Relaxed structures from a DFT study of these cases:
- RuO4 adsorbed on a full inhibitor layer of butanal (bound by butanal → C4H7O* + ½ H2; 5.6 per nm²) on bare TiN(100)
- the reaction RuO4 → RuO3* + O* at a full inhibitor layer of butanal (bound by butanal → C4H7O* + ½ H2; 5.6 per nm²) on bare TiN(100)
- RuO4 adsorbed on a full inhibitor layer of butanal (bound by butanal → C4H7O* + ½ H2; 5.6 per nm²), less one molecule per cell, on bare TiN(100)
- the reaction RuO4 → RuO3* + O* at a full inhibitor layer of butanal (bound by butanal → C4H7O* + ½ H2; 5.6 per nm²), less one molecule per cell, on bare TiN(100)

They can include metastable forms and reference structures, such as a clean host or a free molecule. Learned potentials proposed many of the starting structures, and made any amorphous part.

A slab (C40H70N80O14RuTi80), relaxed in r2SCAN+rVV10 with the first 80 atoms held:
285
Lattice="13.3585 0 0 0 13.3585 0 0 0 27.5" pbc="T T F"
N 0 0 6
N 6.679 0 6
Ti 4.676 0.668 6
Ti 11.355 0.668 6
N 2.672 1.336 6
N 9.351 1.336 6
Ti 0.668 2.004 6
Ti 7.347 2.004 6
N 5.343 2.672 6
N 12.023 2.672 6
Ti 3.34 3.34 6
Ti 10.019 3.34 6
N 1.336 4.008 6
N 8.015 4.008 6
Ti 6.011 4.676 6
Ti 12.691 4.676 6
N 4.008 5.343 6
N 10.687 5.343 6
Ti 2.004 6.011 6
Ti 8.683 6.011 6
N 0 6.679 6
N 6.679 6.679 6
Ti 4.676 7.347 6
Ti 11.355 7.347 6
N 2.672 8.015 6
N 9.351 8.015 6
Ti 0.668 8.683 6
Ti 7.347 8.683 6
N 5.343 9.351 6
N 12.023 9.351 6
Ti 3.34 10.019 6
Ti 10.019 10.019 6
N 1.336 10.687 6
N 8.015 10.687 6
Ti 6.011 11.355 6
Ti 12.691 11.355 6
N 4.008 12.023 6
N 10.687 12.023 6
Ti 2.004 12.691 6
Ti 8.683 12.691 6
Ti 0 0 8.112
Ti 6.679 0 8.112
N 4.676 0.668 8.112
N 11.355 0.668 8.112
Ti 2.672 1.336 8.112
Ti 9.351 1.336 8.112
N 0.668 2.004 8.112
N 7.347 2.004 8.112
Ti 5.343 2.672 8.112
Ti 12.023 2.672 8.112
N 3.34 3.34 8.112
N 10.019 3.34 8.112
Ti 1.336 4.008 8.112
Ti 8.015 4.008 8.112
N 6.011 4.676 8.112
N 12.691 4.676 8.112
Ti 4.008 5.343 8.112
Ti 10.687 5.343 8.112
N 2.004 6.011 8.112
N 8.683 6.011 8.112
Ti 0 6.679 8.112
Ti 6.679 6.679 8.112
N 4.676 7.347 8.112
N 11.355 7.347 8.112
Ti 2.672 8.015 8.112
Ti 9.351 8.015 8.112
N 0.668 8.683 8.112
N 7.347 8.683 8.112
Ti 5.343 9.351 8.112
Ti 12.023 9.351 8.112
N 3.34 10.019 8.112
N 10.019 10.019 8.112
Ti 1.336 10.687 8.112
Ti 8.015 10.687 8.112
N 6.011 11.355 8.112
N 12.691 11.355 8.112
Ti 4.008 12.023 8.112
Ti 10.687 12.023 8.112
N 2.004 12.691 8.112
N 8.683 12.691 8.112
Ti 4.667 0.65 10.225
Ti 11.37 0.657 10.223
N 2.674 1.342 10.231
N 9.353 1.33 10.246
Ti 0.668 1.985 10.221
Ti 7.349 2.023 10.213
N 5.338 2.665 10.245
N 12.022 2.676 10.228
Ti 3.347 3.365 10.217
Ti 10.004 3.351 10.209
Ti 6.013 4.664 10.225
Ti 12.68 4.712 10.213
Ti 2.012 6.009 10.235
Ti 8.714 6.007 10.224
Ti 4.668 7.349 10.227
Ti 11.355 7.354 10.234
Ti 0.64 8.667 10.229
Ti 7.359 8.715 10.226
Ti 3.371 10.037 10.218
Ti 10.031 9.996 10.231
N 1.337 10.677 10.239
Ti 6.004 11.331 10.218
Ti 12.687 11.362 10.231
N 10.683 12.016 10.239
Ti 1.993 12.691 10.224
Ti 8.678 12.67 10.221
N 6.678 13.356 10.235
N 1.328 4.005 10.251
N 8.013 4.013 10.26
N 4.011 5.349 10.266
N 10.689 5.348 10.26
N 0.003 6.684 10.276
N 6.689 6.684 10.257
N 2.667 8.025 10.261
N 9.351 8.012 10.274
N 5.349 9.344 10.266
N 12.024 9.352 10.273
N 8.02 10.689 10.268
N 4.007 12.026 10.259
N 0.001 13.355 10.264
Ti 6.67 0.002 12.209
Ti 2.665 1.331 12.211
Ti 12.033 2.647 12.199
N 12.681 4.653 12.245
Ti 6.674 6.672 12.25
Ti 1.329 10.699 12.216
Ti 10.696 12.043 12.223
N 4.672 0.678 12.331
Ti 9.335 1.333 12.306
N 0.668 2.003 12.329
N 7.325 1.982 12.282
Ti 5.342 2.678 12.313
N 3.311 3.327 12.293
N 10.044 3.327 12.26
Ti 1.335 4.013 12.309
N 6.044 4.677 12.304
N 2.036 6.017 12.315
N 8.676 5.988 12.288
N 4.68 7.328 12.301
N 11.362 7.345 12.314
Ti 2.69 8.019 12.301
N 0.672 8.695 12.344
N 7.335 8.688 12.285
N 3.33 10.039 12.263
N 10.024 10.036 12.31
N 6.008 11.364 12.316
N 12.696 11.364 12.323
N 2 12.693 12.315
N 8.686 12.707 12.317
N 11.351 0.672 12.351
Ti 8.016 3.999 12.433
Ti 4.002 5.342 12.464
Ti 13.348 6.69 12.468
Ti 9.366 8.015 12.498
Ti 5.359 9.362 12.485
Ti 0.009 0.009 12.612
Ti 10.698 5.314 12.556
Ti 12.032 9.358 12.602
Ti 8.018 10.705 12.553
Ti 4.004 12.034 12.553
O 8.211 3.621 14.327
O 4.217 5.035 14.332
O 0.159 6.322 14.319
O 9.105 7.97 14.306
O 5.072 9.172 14.321
O 0.03 0.016 14.419
O 10.742 5.245 14.362
O 11.937 9.339 14.417
O 7.916 10.827 14.373
O 3.93 12.093 14.381
H 7.831 0.993 14.679
H 3.785 2.404 14.696
C 9.066 2.703 14.714
H 12.932 3.752 14.694
C 8.845 1.359 14.802
C 5.028 4.106 14.795
C 0.929 5.357 14.78
H 2.634 10.019 14.778
C 4.785 2.77 14.902
C 0.601 4.041 14.899
C 4.072 8.505 14.895
H 10.054 3.08 14.989
H 7.903 5.734 15.032
H 6.002 4.462 15.136
H 1.927 5.658 15.11
C 2.819 8.988 15.072
C 8.103 7.821 15.171
H 6.198 11.608 15.195
H 9.744 12.811 15.186
H 2.846 0.204 15.33
H 1.484 2.13 15.328
H 4.331 7.512 15.27
C 7.19 11.215 15.429
H 10.811 0.823 15.456
H 5.691 0.903 15.479
C 7.516 6.65 15.472
H 0.851 8.268 15.487
C 3.38 12.618 15.48
C 9.78 0.479 15.573
C 11.268 9.457 15.57
H 10.492 10.226 15.562
C 1.449 3.143 15.749
C 10.739 5.569 15.657
H 7.793 8.741 15.665
C 13.151 13.302 15.733
C 5.645 1.947 15.816
H 6.66 2.345 15.804
H 2.466 3.535 15.763
H 12.965 11.236 15.807
H 10.373 6.572 15.862
C 1.822 8.347 15.981
H 13.143 0.908 16.236
H 2.144 7.33 16.22
H 5.582 6.152 16.295
H 11.521 3.76 16.365
C 12.926 12.157 16.381
C 11.154 4.749 16.63
C 6.554 6.539 16.614
H 12.261 7.929 16.59
C 11.498 8.702 16.648
C 7.628 11.075 16.685
C 3.435 12.044 16.686
H 8.61 10.631 16.829
H 3.953 11.092 16.778
H 6.363 7.532 17.031
H 1.346 10.166 17.046
C 9.382 0.484 17.051
O 3.517 5.208 17.141
H 8.313 0.296 17.154
C 0.951 3.095 17.195
H 4.093 1.612 17.307
C 5.113 1.995 17.25
H 13.303 2.68 17.279
H 7.31 4.616 17.291
C 1.668 9.149 17.273
H 9.594 1.46 17.494
H 5.102 3.024 17.616
H 0.923 4.104 17.611
H 5.965 12.003 17.627
H 9.912 13.076 17.618
H 2.397 0.251 17.674
C 7.107 5.612 17.699
H 1.617 2.491 17.817
H 2.614 9.2 17.816
C 12.569 12.05 17.826
H 5.738 1.395 17.916
H 9.928 8.029 17.919
H 0.927 8.685 17.925
C 10.705 8.808 17.912
H 10.16 9.757 17.93
C 6.834 11.398 17.903
H 11.57 11.599 17.895
C 2.751 12.596 17.891
H 5.659 9.569 18.035
C 11.176 5.1 18.079
H 8.049 5.999 18.096
H 1.85 12.003 18.079
H 11.928 0.735 18.205
H 10.657 6.048 18.233
H 13.223 11.308 18.299
H 12.213 5.259 18.403
H 6.405 5.504 18.529
H 0.248 0.418 18.639
C 6.382 10.128 18.633
H 7.438 12.005 18.587
C 12.604 13.345 18.624
H 9.506 3.846 18.683
Ru 3.252 5.901 18.686
H 11.085 3.067 18.834
O 4.125 7.364 18.785
H 7.231 9.466 18.824
O 1.583 6.206 18.88
C 10.551 4.013 18.953
H 4.49 13.179 19.072
H 12.133 7.743 19.155
C 11.553 8.667 19.174
C 3.59 12.573 19.166
H 12.259 9.493 19.268
H 3.892 11.551 19.402
H 5.92 10.362 19.593
H 12.299 13.167 19.656
O 3.794 4.814 19.878
H 10.593 4.285 20.009
H 3.013 12.954 20.01
H 10.926 8.654 20.067

A slab (C40H70N80O14RuTi80), relaxed in r2SCAN+rVV10 with the first 80 atoms held:
285
Lattice="13.3585 0 0 0 13.3585 0 0 0 27.5" pbc="T T F"
N 0 0 6
N 6.679 0 6
Ti 4.676 0.668 6
Ti 11.355 0.668 6
N 2.672 1.336 6
N 9.351 1.336 6
Ti 0.668 2.004 6
Ti 7.347 2.004 6
N 5.343 2.672 6
N 12.023 2.672 6
Ti 3.34 3.34 6
Ti 10.019 3.34 6
N 1.336 4.008 6
N 8.015 4.008 6
Ti 6.011 4.676 6
Ti 12.691 4.676 6
N 4.008 5.343 6
N 10.687 5.343 6
Ti 2.004 6.011 6
Ti 8.683 6.011 6
N 0 6.679 6
N 6.679 6.679 6
Ti 4.676 7.347 6
Ti 11.355 7.347 6
N 2.672 8.015 6
N 9.351 8.015 6
Ti 0.668 8.683 6
Ti 7.347 8.683 6
N 5.343 9.351 6
N 12.023 9.351 6
Ti 3.34 10.019 6
Ti 10.019 10.019 6
N 1.336 10.687 6
N 8.015 10.687 6
Ti 6.011 11.355 6
Ti 12.691 11.355 6
N 4.008 12.023 6
N 10.687 12.023 6
Ti 2.004 12.691 6
Ti 8.683 12.691 6
Ti 0 0 8.112
Ti 6.679 0 8.112
N 4.676 0.668 8.112
N 11.355 0.668 8.112
Ti 2.672 1.336 8.112
Ti 9.351 1.336 8.112
N 0.668 2.004 8.112
N 7.347 2.004 8.112
Ti 5.343 2.672 8.112
Ti 12.023 2.672 8.112
N 3.34 3.34 8.112
N 10.019 3.34 8.112
Ti 1.336 4.008 8.112
Ti 8.015 4.008 8.112
N 6.011 4.676 8.112
N 12.691 4.676 8.112
Ti 4.008 5.343 8.112
Ti 10.687 5.343 8.112
N 2.004 6.011 8.112
N 8.683 6.011 8.112
Ti 0 6.679 8.112
Ti 6.679 6.679 8.112
N 4.676 7.347 8.112
N 11.355 7.347 8.112
Ti 2.672 8.015 8.112
Ti 9.351 8.015 8.112
N 0.668 8.683 8.112
N 7.347 8.683 8.112
Ti 5.343 9.351 8.112
Ti 12.023 9.351 8.112
N 3.34 10.019 8.112
N 10.019 10.019 8.112
Ti 1.336 10.687 8.112
Ti 8.015 10.687 8.112
N 6.011 11.355 8.112
N 12.691 11.355 8.112
Ti 4.008 12.023 8.112
Ti 10.687 12.023 8.112
N 2.004 12.691 8.112
N 8.683 12.691 8.112
Ti 4.666 0.649 10.225
Ti 11.371 0.657 10.224
N 2.675 1.342 10.232
N 9.354 1.33 10.246
Ti 0.668 1.985 10.222
Ti 7.349 2.023 10.213
N 5.338 2.665 10.245
N 12.023 2.675 10.228
Ti 3.347 3.365 10.217
Ti 10.004 3.351 10.208
Ti 6.013 4.664 10.226
Ti 12.68 4.711 10.212
Ti 2.012 6.01 10.236
Ti 8.714 6.008 10.224
Ti 4.668 7.35 10.228
Ti 11.355 7.355 10.233
Ti 0.641 8.668 10.229
Ti 7.36 8.715 10.226
Ti 3.37 10.036 10.218
Ti 10.03 9.996 10.231
N 1.337 10.677 10.239
Ti 6.004 11.331 10.218
Ti 12.687 11.361 10.232
N 10.684 12.016 10.24
Ti 1.993 12.691 10.225
Ti 8.678 12.67 10.221
N 6.678 13.356 10.236
N 1.328 4.006 10.252
N 8.013 4.013 10.261
N 4.011 5.349 10.266
N 10.689 5.348 10.259
N 0.003 6.684 10.277
N 6.689 6.684 10.258
N 2.667 8.025 10.263
N 9.352 8.012 10.273
N 5.349 9.344 10.267
N 12.024 9.352 10.273
N 8.02 10.689 10.267
N 4.007 12.026 10.259
N 0.001 13.355 10.264
Ti 6.67 0.002 12.209
Ti 2.665 1.331 12.212
Ti 12.034 2.647 12.199
N 12.681 4.653 12.244
Ti 1.329 10.699 12.216
Ti 10.696 12.043 12.223
N 4.672 0.678 12.33
Ti 9.335 1.335 12.306
N 0.668 2.003 12.329
N 7.325 1.982 12.281
Ti 5.342 2.679 12.314
N 3.312 3.327 12.291
N 10.044 3.327 12.259
Ti 1.335 4.014 12.312
N 6.044 4.677 12.304
N 2.036 6.017 12.316
N 8.676 5.988 12.288
Ti 6.673 6.672 12.252
N 4.68 7.328 12.302
N 11.362 7.346 12.315
Ti 2.691 8.019 12.303
N 0.672 8.696 12.344
N 7.336 8.688 12.284
N 3.331 10.04 12.262
N 10.024 10.036 12.311
N 6.008 11.364 12.316
N 12.696 11.364 12.324
N 2.001 12.693 12.316
N 8.686 12.707 12.315
N 11.352 0.671 12.35
Ti 8.018 4 12.433
Ti 4.002 5.342 12.465
Ti 13.347 6.691 12.467
Ti 9.366 8.014 12.499
Ti 5.358 9.363 12.484
Ti 0.009 0.009 12.613
Ti 10.699 5.314 12.556
Ti 12.031 9.358 12.602
Ti 8.018 10.705 12.551
Ti 4.005 12.034 12.553
O 8.214 3.617 14.326
O 4.216 5.029 14.332
O 0.159 6.321 14.318
O 9.101 7.962 14.307
O 5.073 9.168 14.321
O 0.029 0.017 14.42
O 10.744 5.243 14.362
O 11.935 9.339 14.416
O 7.918 10.825 14.372
O 3.932 12.094 14.381
H 7.84 0.987 14.678
H 3.783 2.397 14.694
C 9.073 2.699 14.708
H 12.933 3.75 14.697
C 8.854 1.355 14.796
C 5.028 4.098 14.792
C 0.93 5.357 14.779
H 2.634 10.018 14.767
C 4.785 2.761 14.894
C 0.603 4.04 14.897
C 4.071 8.503 14.892
H 10.062 3.077 14.977
H 6.003 4.453 15.129
H 1.928 5.658 15.108
H 7.924 5.72 15.067
C 2.816 8.987 15.062
C 8.087 7.814 15.159
H 6.208 11.617 15.201
H 9.759 12.808 15.177
H 2.854 0.204 15.337
H 1.488 2.13 15.327
H 4.327 7.512 15.275
H 10.821 0.825 15.448
C 7.197 11.212 15.432
H 5.694 0.892 15.453
C 7.516 6.64 15.48
H 0.847 8.27 15.475
C 3.386 12.616 15.483
C 9.792 0.476 15.565
H 7.751 8.739 15.625
C 11.27 9.456 15.572
H 10.492 10.223 15.565
C 1.451 3.143 15.748
C 10.737 5.566 15.657
C 13.157 13.302 15.736
C 5.65 1.933 15.797
H 6.664 2.333 15.779
H 2.467 3.538 15.765
H 12.957 11.237 15.806
H 10.375 6.571 15.861
C 1.816 8.351 15.97
H 13.158 0.906 16.24
H 2.138 7.336 16.216
H 5.582 6.13 16.297
H 11.506 3.753 16.368
C 12.927 12.157 16.382
C 11.144 4.743 16.632
C 6.544 6.542 16.615
H 12.268 7.93 16.589
C 11.503 8.7 16.649
C 7.634 11.059 16.686
C 3.444 12.039 16.688
H 8.611 10.603 16.826
H 3.961 11.086 16.776
C 9.394 0.479 17.043
H 6.332 7.543 17.002
H 1.33 10.176 17.02
H 8.325 0.286 17.145
O 3.509 5.219 17.13
C 5.13 1.973 17.235
C 0.949 3.095 17.194
H 4.108 1.596 17.297
H 13.297 2.687 17.272
C 1.658 9.163 17.256
H 7.319 4.65 17.354
H 9.601 1.457 17.485
H 5.128 3 17.61
H 0.926 4.104 17.61
H 5.977 11.989 17.634
H 9.927 13.074 17.611
H 2.411 0.244 17.685
C 7.102 5.655 17.73
H 1.609 2.485 17.816
H 2.604 9.224 17.799
C 12.576 12.048 17.829
H 5.756 1.362 17.89
H 9.937 8.031 17.925
H 0.92 8.699 17.912
C 10.716 8.807 17.916
H 10.176 9.759 17.939
C 6.847 11.385 17.907
H 11.577 11.597 17.901
C 2.764 12.588 17.897
C 11.158 5.093 18.08
H 8.036 6.066 18.121
H 5.671 9.557 18.053
H 1.864 11.994 18.086
H 11.936 0.732 18.214
H 10.641 6.044 18.23
H 13.233 11.306 18.298
H 12.194 5.246 18.411
H 0.258 0.416 18.639
H 6.396 5.564 18.558
C 6.399 10.118 18.644
H 7.455 11.994 18.586
C 12.615 13.342 18.628
H 9.479 3.842 18.665
Ru 3.233 5.925 18.666
H 11.056 3.06 18.836
O 1.562 6.23 18.84
O 4.104 7.389 18.757
H 7.25 9.457 18.831
C 10.521 4.008 18.948
H 4.509 13.167 19.072
H 12.142 7.73 19.151
C 11.569 8.66 19.175
C 3.608 12.561 19.168
H 12.283 9.48 19.265
H 3.911 11.538 19.4
H 5.944 10.355 19.607
H 12.315 13.162 19.661
O 3.765 4.852 19.873
H 10.55 4.28 20.004
H 3.036 12.94 20.017
H 10.947 8.65 20.071

A slab (C40H70N80O14RuTi80), relaxed in r2SCAN+rVV10 with the first 80 atoms held:
285
Lattice="13.3585 0 0 0 13.3585 0 0 0 27.5" pbc="T T F"
N 0 0 6
N 6.679 0 6
Ti 4.676 0.668 6
Ti 11.355 0.668 6
N 2.672 1.336 6
N 9.351 1.336 6
Ti 0.668 2.004 6
Ti 7.347 2.004 6
N 5.343 2.672 6
N 12.023 2.672 6
Ti 3.34 3.34 6
Ti 10.019 3.34 6
N 1.336 4.008 6
N 8.015 4.008 6
Ti 6.011 4.676 6
Ti 12.691 4.676 6
N 4.008 5.343 6
N 10.687 5.343 6
Ti 2.004 6.011 6
Ti 8.683 6.011 6
N 0 6.679 6
N 6.679 6.679 6
Ti 4.676 7.347 6
Ti 11.355 7.347 6
N 2.672 8.015 6
N 9.351 8.015 6
Ti 0.668 8.683 6
Ti 7.347 8.683 6
N 5.343 9.351 6
N 12.023 9.351 6
Ti 3.34 10.019 6
Ti 10.019 10.019 6
N 1.336 10.687 6
N 8.015 10.687 6
Ti 6.011 11.355 6
Ti 12.691 11.355 6
N 4.008 12.023 6
N 10.687 12.023 6
Ti 2.004 12.691 6
Ti 8.683 12.691 6
Ti 0 0 8.112
Ti 6.679 0 8.112
N 4.676 0.668 8.112
N 11.355 0.668 8.112
Ti 2.672 1.336 8.112
Ti 9.351 1.336 8.112
N 0.668 2.004 8.112
N 7.347 2.004 8.112
Ti 5.343 2.672 8.112
Ti 12.023 2.672 8.112
N 3.34 3.34 8.112
N 10.019 3.34 8.112
Ti 1.336 4.008 8.112
Ti 8.015 4.008 8.112
N 6.011 4.676 8.112
N 12.691 4.676 8.112
Ti 4.008 5.343 8.112
Ti 10.687 5.343 8.112
N 2.004 6.011 8.112
N 8.683 6.011 8.112
Ti 0 6.679 8.112
Ti 6.679 6.679 8.112
N 4.676 7.347 8.112
N 11.355 7.347 8.112
Ti 2.672 8.015 8.112
Ti 9.351 8.015 8.112
N 0.668 8.683 8.112
N 7.347 8.683 8.112
Ti 5.343 9.351 8.112
Ti 12.023 9.351 8.112
N 3.34 10.019 8.112
N 10.019 10.019 8.112
Ti 1.336 10.687 8.112
Ti 8.015 10.687 8.112
N 6.011 11.355 8.112
N 12.691 11.355 8.112
Ti 4.008 12.023 8.112
Ti 10.687 12.023 8.112
N 2.004 12.691 8.112
N 8.683 12.691 8.112
Ti 11.364 0.658 10.211
N 2.675 1.331 10.228
Ti 0.704 1.951 10.206
Ti 7.323 2 10.228
N 5.345 2.668 10.229
N 12.035 2.675 10.234
Ti 3.379 3.334 10.218
Ti 10 3.362 10.191
N 1.336 4 10.241
Ti 5.993 4.656 10.211
Ti 12.669 4.723 10.199
Ti 2.02 6.01 10.209
Ti 8.719 6.013 10.217
N 6.688 6.679 10.25
Ti 4.676 7.342 10.214
Ti 11.358 7.346 10.245
N 2.667 8.03 10.244
Ti 0.632 8.685 10.222
Ti 7.349 8.727 10.218
Ti 10.02 9.989 10.234
Ti 3.35 10.055 10.224
Ti 12.726 11.354 10.221
N 4.008 12.021 10.234
Ti 8.637 12.673 10.211
N 6.674 13.354 10.235
Ti 4.662 0.657 10.287
N 9.348 1.335 10.253
N 8.011 4.013 10.261
N 4.009 5.344 10.25
N 10.692 5.351 10.263
N 0.004 6.686 10.264
N 9.349 8.011 10.274
N 5.341 9.351 10.265
N 12.016 9.354 10.271
N 1.34 10.685 10.265
N 8.015 10.687 10.271
Ti 6.006 11.354 10.264
N 10.681 12.014 10.251
Ti 2.008 12.69 10.267
N 0.003 13.351 10.266
N 7.369 2.009 12.246
Ti 12.026 2.655 12.192
N 10.053 3.342 12.236
Ti 1.341 4.026 12.197
Ti 6.657 6.68 12.214
Ti 2.681 8.004 12.212
Ti 10.678 12.047 12.216
N 4.669 0.645 12.288
N 11.338 0.678 12.306
Ti 9.365 1.371 12.302
N 0.652 2.023 12.319
N 3.311 3.378 12.28
N 6.025 4.707 12.31
N 12.72 4.655 12.29
N 2.016 6.008 12.286
N 8.672 5.991 12.291
N 4.668 7.33 12.291
N 11.363 7.337 12.297
N 0.667 8.676 12.287
N 7.337 8.668 12.293
N 3.331 10.004 12.304
N 10.015 10.022 12.303
N 6.022 11.326 12.297
N 12.672 11.364 12.297
N 1.977 12.685 12.287
N 8.697 12.699 12.33
Ti 8.039 4.043 12.466
Ti 10.728 5.311 12.549
Ti 9.335 7.985 12.526
Ti 5.354 2.713 12.583
Ti 3.98 5.367 12.629
Ti 0.021 6.69 12.554
Ti 5.351 9.323 12.577
Ti 12.007 9.355 12.56
Ti 1.323 10.67 12.577
Ti 8.023 10.66 12.613
Ti 6.738 13.341 12.606
Ti 13.331 13.348 12.563
Ti 2.639 1.356 12.653
Ti 3.986 11.969 12.682
O 6.566 0.157 14.332
Ru 4.635 0.832 14.281
O 5.403 2.703 14.323
O 8.265 3.726 14.317
O 0.211 6.636 14.349
O 9.181 7.87 14.327
O 13.201 0.094 14.378
O 2.678 1.401 14.396
O 10.833 5.229 14.355
O 3.935 5.375 14.435
O 5.234 9.255 14.366
O 11.896 9.402 14.375
O 1.317 10.689 14.36
O 7.997 10.677 14.432
O 4.043 12.21 14.389
H 10.559 2.406 14.744
C 8.445 2.484 14.721
C 9.639 1.829 14.817
H 7.055 6.265 14.806
H 7.527 1.943 14.954
H 8.95 13.169 14.962
H 10.682 0.011 15.19
H 0.539 1.778 15.291
H 10.248 10.161 15.328
C 9.706 0.448 15.421
C 13.32 0.872 15.458
H 2.916 3.209 15.454
C 0.645 6.157 15.514
C 8.673 7.46 15.479
C 11.198 9.645 15.484
C 10.989 5.68 15.595
C 4.853 9.487 15.62
C 1.019 10.996 15.626
C 7.6 11.146 15.623
H 7.25 12.174 15.589
C 4.139 4.88 15.663
H 0.492 5.084 15.652
C 7.607 6.672 15.655
H 11.28 6.729 15.657
H 13.313 11.08 15.823
H 4.962 10.525 15.919
C 3.592 3.75 16.11
H 4.253 7.536 16.091
H 4.853 5.449 16.252
H 9.237 7.806 16.346
H 1.336 7.971 16.292
H 2.984 11.12 16.264
H 4.105 1.072 16.395
C 4.37 8.556 16.449
H 5.712 1.91 16.501
H 6.686 4.176 16.485
C 1.2 6.905 16.472
H 10.491 3.91 16.608
C 1.947 11.185 16.565
C 12.816 0.546 16.654
C 10.784 4.954 16.701
C 11.604 9.278 16.708
H 12.278 12.965 16.744
H 12.554 8.755 16.805
H 7.816 9.406 16.794
C 7.554 10.458 16.769
C 9.481 0.451 16.932
C 4.77 1.719 17.012
C 7.194 6.222 17.017
H 13.239 3.355 17.1
H 8.329 4.375 17.068
H 8.455 0.754 17.157
H 1.374 2.421 17.178
C 7.302 4.708 17.213
H 6.169 6.547 17.221
C 4.048 3.042 17.343
H 10.155 1.151 17.428
H 9.641 12.813 17.353
C 0.438 2.629 17.696
H 9.888 10.066 17.658
H 2.33 0.241 17.813
H 1.384 5.27 17.808
C 1.615 6.339 17.788
H 7.815 6.741 17.757
C 3.954 8.89 17.843
H 6.778 12.141 17.806
H 4.97 1.133 17.911
C 12.996 1.355 17.895
H 4.731 3.677 17.913
H 2.704 6.406 17.897
C 10.811 9.556 17.939
H 3.205 2.816 18.004
H 11.269 6.564 17.986
H 2.885 8.692 17.96
H 4.07 9.966 18
C 6.991 11.085 18.005
C 1.641 11.555 17.976
C 10.786 5.584 18.055
H 0.581 11.798 18.076
H 6.981 4.425 18.219
H 6.024 10.616 18.224
H 12.019 1.598 18.33
H 9.746 5.783 18.351
H 10.509 8.609 18.409
H 3.566 12.469 18.36
C 2.506 12.724 18.441
H 0.127 0.726 18.65
H 1.823 10.7 18.642
H 11.761 11.392 18.602
H 0.678 3.092 18.654
H 4.601 7.054 18.826
H 13.225 6.941 18.93
C 4.717 8.136 18.932
H 5.785 8.357 18.888
H 12.502 4.633 18.986
C 0.951 7.046 18.971
H 1.174 8.117 18.967
C 11.566 10.385 18.979
H 8.8 11.508 19.141
H 10.988 3.754 19.2
C 11.433 4.751 19.157
H 12.529 9.93 19.222
C 7.865 10.956 19.251
H 8.119 9.91 19.446
H 2.301 12.992 19.48
H 1.298 6.637 19.923
H 4.35 8.413 19.924
H 10.99 10.475 19.902
H 11.296 5.221 20.133
H 7.346 11.343 20.13
